Relaxed structures from a DFT study of an O vacancy near the interface of amorphous Al2O3 on amorphous In3GaZn2O8

They can include metastable forms and reference structures, such as a clean host or a free molecule. Learned potentials proposed many of the starting structures, and made any amorphous part.

A periodic cell (Al104Ga20In60O315Zn40, charge +1, net moment 1 μB), relaxed in HSE06:
539
Lattice="11 11 0 -11 11 0 0 0 26.1985" pbc="T T T"
O -3.453 9.448 0.232
O 7.559 9.469 0.218
O 0.326 10.048 0.196
In -2.746 3.5 0.445
In -2.781 14.516 0.353
O 0.199 21.069 0.433
O -5.474 7.167 0.598
O 5.538 7.21 0.627
Zn -7.541 11.311 0.628
In 2.59 3.761 0.655
In 2.599 14.716 0.651
Zn -4.085 11.196 0.796
Zn 6.926 11.214 0.819
Zn 3.617 11.329 0.769
O -1.72 16.157 0.976
Ga -5.257 16.316 1.038
O -1.738 5.135 1.063
Ga -5.247 5.287 1.052
In 3.468 7.471 1.102
O 1.315 7.712 1.135
In -1.605 9.079 1.068
O -5.063 14.153 1.085
O 6.033 14.165 1.147
In 3.463 18.442 1.087
O 1.305 18.701 1.128
In -1.648 20.06 1.124
O 3.877 5.229 1.401
In 0.111 6.015 1.424
O 3.879 16.203 1.412
In 0.15 16.939 1.449
Zn 0.039 13.396 1.608
O -1.788 2.223 1.742
Zn 0.064 2.498 1.745
O -7.761 9.667 1.708
O -1.839 13.266 1.676
O 3.272 9.668 1.75
O -7.757 12.966 1.835
Zn 1.334 9.714 1.948
O 3.306 13.025 1.919
Zn 1.341 20.63 2.083
O 1.095 4.027 2.3
O 1.049 14.956 2.272
O -1.507 7.477 2.393
O -5.139 11.071 2.422
O 5.852 11.117 2.435
O -1.509 18.447 2.379
O -2.13 10.485 2.567
O 8.826 10.475 2.622
O -10.148 11.8 2.604
O 0.863 11.787 2.57
O -4.455 5.666 2.746
In -5.662 13.069 2.722
O -4.451 16.649 2.73
Zn -2.518 16.683 2.683
Zn -2.511 5.722 2.756
In 5.36 13.115 2.788
O -7.099 7.269 3.131
O 3.927 7.25 3.155
Zn 4.121 5.142 3.412
Zn 4.129 16.168 3.424
In -6.717 9.449 3.538
Ga -0.672 11.07 3.512
Ga 10.309 11.082 3.512
Ga -8.64 12.532 3.475
Ga 2.348 12.522 3.478
Zn -2.142 13.693 3.517
Zn -2.129 2.693 3.583
O 0.593 6.505 3.627
O 0.265 9.434 3.643
In 4.266 9.434 3.585
O 0.582 17.481 3.606
O 0.216 20.424 3.672
O -3.854 12.934 3.914
O -1.536 4.474 4.045
O 7.157 12.946 3.966
O -1.558 15.476 4.005
Ga -0.777 7.733 4.114
O -6.283 14.451 4.109
Ga -0.805 18.692 4.122
O -4.861 8.915 4.196
O 6.141 8.916 4.192
In -3.735 10.684 4.152
In 7.256 10.685 4.192
O 4.748 14.508 4.181
In 0.672 4.449 4.34
Zn 2.342 7.092 4.315
O 3.53 11.338 4.292
O -7.44 11.35 4.256
In 0.65 15.406 4.321
Zn 2.327 18.09 4.311
O -0.978 1.453 4.646
In -4.552 6.895 4.591
In 6.427 6.887 4.572
O -0.975 12.477 4.599
O 2.668 16.252 4.829
O 1.774 2.57 4.887
O 2.697 5.256 4.853
O 1.774 13.564 4.886
O -2.441 7.133 4.982
O -2.463 18.122 4.985
O -8.065 8.709 5.207
O 2.955 8.694 5.243
Zn 1.196 9.479 5.401
Zn 1.165 20.459 5.421
O -2.169 10.168 5.581
O 8.806 10.154 5.643
In -4.71 13.87 5.574
In 6.312 13.878 5.633
O -4.121 4.991 5.684
O -4.165 15.979 5.654
O -0.157 8.097 5.901
O -0.17 19.062 5.895
Zn -6.668 11.505 6.033
O -4.647 11.491 5.985
O 6.345 11.484 6.014
In -2.055 15.957 6.044
In -2.021 4.952 6.082
Zn 4.326 11.496 6.056
O -5.857 6.909 6.238
In 3.118 14.88 6.228
In 3.085 3.891 6.273
O 0.137 4.858 6.311
O 5.179 6.939 6.273
O 0.096 15.843 6.28
Zn 1.151 1.588 6.533
In -1.853 12.047 6.476
In 9.157 12.023 6.528
Zn 1.162 12.586 6.535
O -6.494 13.397 6.594
O 4.513 13.383 6.61
O -2.909 13.939 6.731
O -2.892 2.934 6.77
In -2.11 8.4 6.826
O -9.87 10.652 6.886
O 1.161 10.654 6.882
In -2.125 19.384 6.858
Zn 0.376 6.581 7.086
In -7.113 8.242 7.097
In 3.902 8.247 7.137
Zn 0.36 17.553 7.076
Zn -5.139 5.466 7.306
Zn -5.147 16.455 7.306
O -0.412 2.075 7.487
O -0.413 13.044 7.48
O -1.653 6.404 7.641
O -6.678 10.269 7.577
O 4.32 10.281 7.615
O -1.679 17.384 7.63
O 2.119 2.798 7.783
O 2.121 13.821 7.755
O 1.785 7.762 7.878
O -3.826 8.722 7.934
O 1.785 18.746 7.852
O 7.172 8.735 7.994
In -4.555 10.742 7.989
In 6.448 10.75 8.023
O 4.154 4.704 8.081
O 4.169 15.701 8.068
Ga 0.928 9.467 8.236
Ga 0.924 20.45 8.234
O -2.638 11.548 8.393
O 8.366 11.556 8.447
In -6.989 13.501 8.699
In 4.001 13.521 8.7
O -0.823 9.135 8.798
In -3.228 13.764 8.838
O -0.82 20.087 8.768
O -4.18 4.827 8.917
O -5.044 12.697 8.927
O 5.956 12.712 8.937
In 7.775 13.78 8.872
O -4.197 15.801 8.913
In 0.351 2.991 9.134
In 0.353 13.995 9.109
O -6.615 7.991 9.187
O 4.372 8.015 9.232
Zn -2.363 5.591 9.261
Zn -2.389 16.578 9.251
O -1.58 14.826 9.714
O -1.576 3.838 9.752
Zn 2.243 7.508 9.833
In -4.448 8.114 9.829
O -9.168 9.611 9.838
O 1.823 9.638 9.846
In -7.027 10.055 9.835
Zn 2.241 18.494 9.808
In 6.542 8.137 9.889
In 3.957 10.087 9.86
In 4.777 5.209 10.044
O -7.698 12.004 9.951
O 3.281 12.048 9.98
In 4.785 16.218 10.031
O -4.915 10.136 10.154
O 6.069 10.169 10.196
In -1.745 11.088 10.195
O -0.1 1.271 10.327
In 9.242 11.116 10.258
O -0.122 12.293 10.33
Ga -0.88 19.045 10.335
O 1.747 3.783 10.428
O -2.518 7.198 10.412
Ga -0.873 8.066 10.357
O 1.774 14.767 10.393
O -2.524 18.18 10.413
O 0.494 17.904 10.635
O 0.492 6.919 10.656
Zn -9.439 11.427 10.652
Zn 1.53 11.434 10.671
O -6.435 14.253 10.705
O 4.584 14.27 10.705
Zn -5.063 12.645 10.923
O -3.042 12.678 10.89
Zn 5.932 12.663 10.933
O 7.954 12.713 10.928
O 3.18 17.318 11.041
O 3.17 6.315 11.059
O -5.017 6.507 11.124
O 5.973 6.494 11.139
O -1.185 9.522 11.535
O -1.19 20.508 11.517
Ga -8.059 13.85 11.586
Ga 2.953 13.818 11.562
In -1.82 3.013 11.941
In 1.361 5.347 11.888
In -1.805 13.975 11.887
In 1.381 16.331 11.851
O -7.273 9.515 12
O 3.708 9.529 12.014
Zn -3.177 6.452 12.172
Zn -3.171 17.41 12.164
In -6.534 7.464 12.287
In 4.452 7.473 12.294
O -8.902 12.361 12.294
O 2.095 12.35 12.309
O -0.202 4.028 12.53
O -0.185 15.009 12.452
O -3.056 15.553 12.645
O -3.059 4.598 12.691
O -4.794 8.523 12.747
O 6.206 8.535 12.712
O -5.643 12.205 12.689
O 5.329 12.217 12.69
Zn -5.486 10.318 12.793
Zn 5.503 10.326 12.767
O 2.875 15.14 12.838
O 2.882 4.165 12.862
O -0.986 1.415 13.312
Ga -1.087 8.985 13.322
O -0.968 12.423 13.318
Ga -1.1 19.969 13.301
O -2.313 7.599 13.535
O -2.333 18.593 13.516
Ga 0.841 1.45 13.595
In -8.553 9.423 13.625
Ga 0.851 12.463 13.614
In 2.465 9.462 13.674
O 0.601 19.375 13.729
O 0.617 8.408 13.755
O 0.877 5.697 14.044
O 3.404 7.548 14.022
O 0.877 16.672 14.024
O 3.381 18.504 13.996
Ga -5.085 13.024 14.204
Ga 5.883 13.01 14.218
Al -0.055 15.223 14.177
Al -3.589 4.212 14.313
Al -0.018 4.229 14.263
O -5.329 14.868 14.269
O 5.619 14.858 14.268
Al -3.498 15.211 14.314
Zn 3.84 4.468 14.403
Zn 3.789 15.463 14.399
O -9.668 10.932 14.521
O -3.284 13.416 14.468
O 7.691 13.431 14.457
In -3.884 8.529 14.608
In 7.099 8.525 14.592
O 1.361 10.978 14.579
O -4.635 10.474 14.687
O 6.319 10.467 14.672
O 0.951 2.855 14.761
O -1.581 9.955 14.843
O 9.415 9.954 14.812
O 0.939 13.898 14.761
Al 0.745 7.12 14.975
Al 0.735 18.095 14.951
O -1.548 15.483 15.099
In -1.836 12.102 15.224
In 9.156 12.111 15.222
O -1.495 4.448 15.256
O -3.733 5.681 15.387
O -3.725 16.694 15.386
O -7.939 9.374 15.696
O 3.072 9.403 15.744
Al -7.378 7.632 15.839
O 4.048 5.79 15.92
O -0.799 7.284 15.875
Al 3.633 7.648 15.869
O -5.392 7.684 15.949
O -5.723 12.583 15.935
O 5.233 12.577 15.945
O 4.027 16.78 15.919
O -0.808 18.266 15.857
Al -2.056 6.026 15.996
O 5.621 7.696 15.961
Al -2.037 16.981 15.97
O 1.924 6.919 16.235
Al -9.179 10.521 16.216
O 1.901 17.898 16.232
O 3.038 3.55 16.275
Al -1.237 8.986 16.321
Al 1.83 10.549 16.282
Al -4.83 11.079 16.305
Al 6.13 11.066 16.293
O 3.001 14.548 16.303
Al -1.246 19.974 16.276
Al -5.261 5.868 16.418
Al 5.761 5.878 16.417
Al 1.267 2.665 16.538
Al 1.225 13.662 16.526
O -2.926 8.458 16.629
O 8.073 8.497 16.617
O -0.59 2.069 16.741
Al 2.36 5.216 16.695
O -0.607 13.088 16.713
Al 2.361 16.213 16.719
O -3.15 11.423 16.803
O 7.813 11.43 16.757
O -8.902 12.131 16.808
O 0.664 4.385 16.91
O 0.287 9.748 16.947
O 2.061 12.167 16.899
Al -6.429 13.901 16.929
O 0.287 20.711 16.917
Al 4.536 13.885 16.967
O 0.646 15.345 17.062
Al -1.205 3.709 17.211
O -5.251 15.211 17.245
O 5.717 15.204 17.24
O -5.493 9.859 17.396
O 5.493 9.861 17.411
Al -1.208 14.628 17.387
Al -4.475 8.279 17.494
Al 6.54 8.3 17.497
O -2.128 5.265 17.593
O -2.087 16.217 17.572
O 8.041 13.942 17.748
O -2.942 13.936 17.836
O -7.163 7.768 17.873
O 3.843 7.761 17.885
O -4.417 6.436 17.978
O -4.37 17.441 17.979
Al -3.736 4.487 18.108
Al -3.72 15.508 18.127
O -8.402 10.271 18.191
O 2.585 10.29 18.233
Al -6.914 9.422 18.325
Al 4.07 9.417 18.344
Al -3.069 12.277 18.341
Al 7.898 12.291 18.289
O -6.784 13.056 18.414
O 2.523 5.316 18.453
O 4.207 13.068 18.472
O 2.523 16.34 18.473
O 1.44 2.626 18.62
Al -8.445 12.161 18.621
Al 0.833 20.646 18.64
Al 0.831 9.656 18.684
Al 2.551 12.167 18.725
O 1.431 13.607 18.823
O -0.787 3.595 19.035
Al 2.683 6.974 18.963
Al 2.69 17.997 18.961
Al 1.105 4.386 19.128
Al 1.088 15.406 19.113
O 1.323 8.044 19.186
O 6.832 8.589 19.246
O -4.527 11.655 19.152
O 6.476 11.662 19.154
O -0.777 14.56 19.196
Al -0.172 1.926 19.288
O -4.215 8.566 19.254
O -0.857 9.136 19.28
O 9.31 11.918 19.281
O 1.344 19.073 19.262
O -0.822 20.169 19.336
O -10.191 11.271 19.445
O -1.675 11.942 19.381
O 0.078 5.8 19.495
Al -0.11 12.895 19.549
O 0.771 11.24 19.579
O 0.066 16.827 19.561
Al -3.802 6.831 19.695
Al -3.788 17.863 19.705
O -3.527 4.784 19.866
Al -1.56 5.08 19.886
Al -0.346 7.483 19.922
Al -5.915 12.63 19.917
O -3.491 15.808 19.882
O -2.084 6.846 20.008
Al 5.084 12.59 19.978
Al -1.57 16.098 19.968
Al -0.354 18.521 19.984
O -6.507 9.435 20.135
O 4.513 9.397 20.134
O -2.076 17.873 20.073
Al -4.631 10.044 20.259
Al 6.38 10.048 20.264
Al -1.525 10.404 20.262
Al 9.504 10.471 20.278
O 3.356 11.926 20.41
O -7.693 11.976 20.358
O 3.401 6.77 20.562
O 3.409 17.824 20.563
O 1.842 4.229 20.913
O -5.08 6.438 20.895
O 5.921 6.447 20.869
O -5.086 13.901 20.93
O 1.841 15.326 20.921
O 0.284 2.07 20.995
O 5.922 13.872 20.99
O -3.049 10.252 21.051
O 7.991 10.262 21.067
Al -6.189 7.82 21.284
Al 4.783 7.796 21.28
Al -9.979 11.445 21.264
O 0.429 12.934 21.293
Al -4.882 15.7 21.326
Al 6.149 15.672 21.323
Al -7.153 10.637 21.431
O 5.581 11.406 21.378
O -5.459 11.455 21.355
Al 3.782 10.521 21.471
Al 0.932 11.215 21.478
O -1.175 4.668 21.584
Al 2.917 5.446 21.643
O 0.116 7.468 21.64
O 2.065 9.86 21.56
Al 2.94 16.513 21.645
O -8.899 9.996 21.718
O -0.616 10.437 21.749
O 10.501 10.607 21.745
O -1.19 15.666 21.65
O 0.097 18.596 21.732
O 6.133 8.83 21.936
O -4.881 8.864 21.952
Al 1.315 2.939 22.105
Al 1.365 14.118 22.11
O 4.393 4.608 22.206
O 4.35 15.598 22.226
Al 6.532 12.71 22.314
Al -4.54 12.762 22.278
Al 1.738 19.164 22.305
Al 1.677 8.16 22.381
Al 0.097 5.745 22.469
Al 0.074 16.759 22.543
O -7.42 8.235 22.595
O 3.589 8.279 22.581
Al -3.468 9.601 22.633
Al 7.492 9.617 22.624
O -2.881 13.309 22.698
O 8.192 13.33 22.707
O -3.818 4.87 22.84
O 1.845 6.286 22.773
O -9.413 12.231 22.833
O -3.84 15.877 22.844
O 1.83 17.341 22.762
Al -2.143 4.168 22.982
O 2.747 13.434 23.033
Al -2.215 15.095 22.986
O 0.624 3.972 23.326
O -7.033 10.829 23.26
O 3.972 10.946 23.282
O 0.619 15.075 23.346
O -2.064 8.885 23.445
Al -0.59 9.98 23.427
O 0.995 11.435 23.445
O -2.06 19.923 23.404
Al -0.669 21.001 23.353
Al -6.975 14.395 23.486
Al 4.145 14.401 23.521
Al -8.743 10.815 23.632
O -3.997 11.089 23.56
O 7.019 11.094 23.552
O -1.222 5.857 23.725
O -5.512 13.367 23.658
O 5.593 13.391 23.696
O -1.218 16.914 23.768
O 0.717 8.811 23.856
Al 2.632 11.864 23.884
O 0.944 20.319 23.864
O -6.032 6.411 24.116
O 4.969 6.467 24.113
Al -4.477 5.746 24.246
Al -6.882 7.879 24.22
Al 4.1 7.929 24.211
Al -2.535 12.444 24.237
Al -4.493 16.781 24.239
Al -5.631 10.795 24.318
Al 5.403 10.833 24.33
Al 8.641 12.611 24.267
Al -1.785 7.361 24.387
Al -1.818 18.396 24.381
O 10.034 11.415 24.468
O -1.613 3.346 24.632
O -1.21 11.302 24.551
O -1.682 14.365 24.598
O -3.477 7.101 24.834
O -5.65 9.083 24.802
O 5.344 9.129 24.801
O -3.494 18.159 24.815
Al 0.128 3.782 24.979
Al 0.053 14.816 24.977
O 2.781 8.055 25.35
O -8.885 11.187 25.342
Al 0.508 11.581 25.341
O -7.067 14.337 25.277
O 4.021 14.379 25.306
O 2.755 19.072 25.317
O -4.406 4.605 25.597
Al 0.982 8.4 25.615
O 2.336 11.601 25.557
O -3.612 12.765 25.621
O 7.515 12.768 25.643
Al -5.411 13.508 25.572
Al 5.702 13.58 25.591
O -4.4 15.687 25.617
O -0.713 18.932 25.611
Al 0.429 0.582 25.677
Al 1.004 19.515 25.684
O -0.775 7.756 25.769
Al -4.485 8.2 25.808
Al 6.492 8.234 25.807
O -5.901 11.713 25.813
O 5.202 11.767 25.831
O 0.425 13.293 25.85
O 0.527 2.305 25.979
O 1.015 4.92 25.978
O 1.036 15.897 25.977
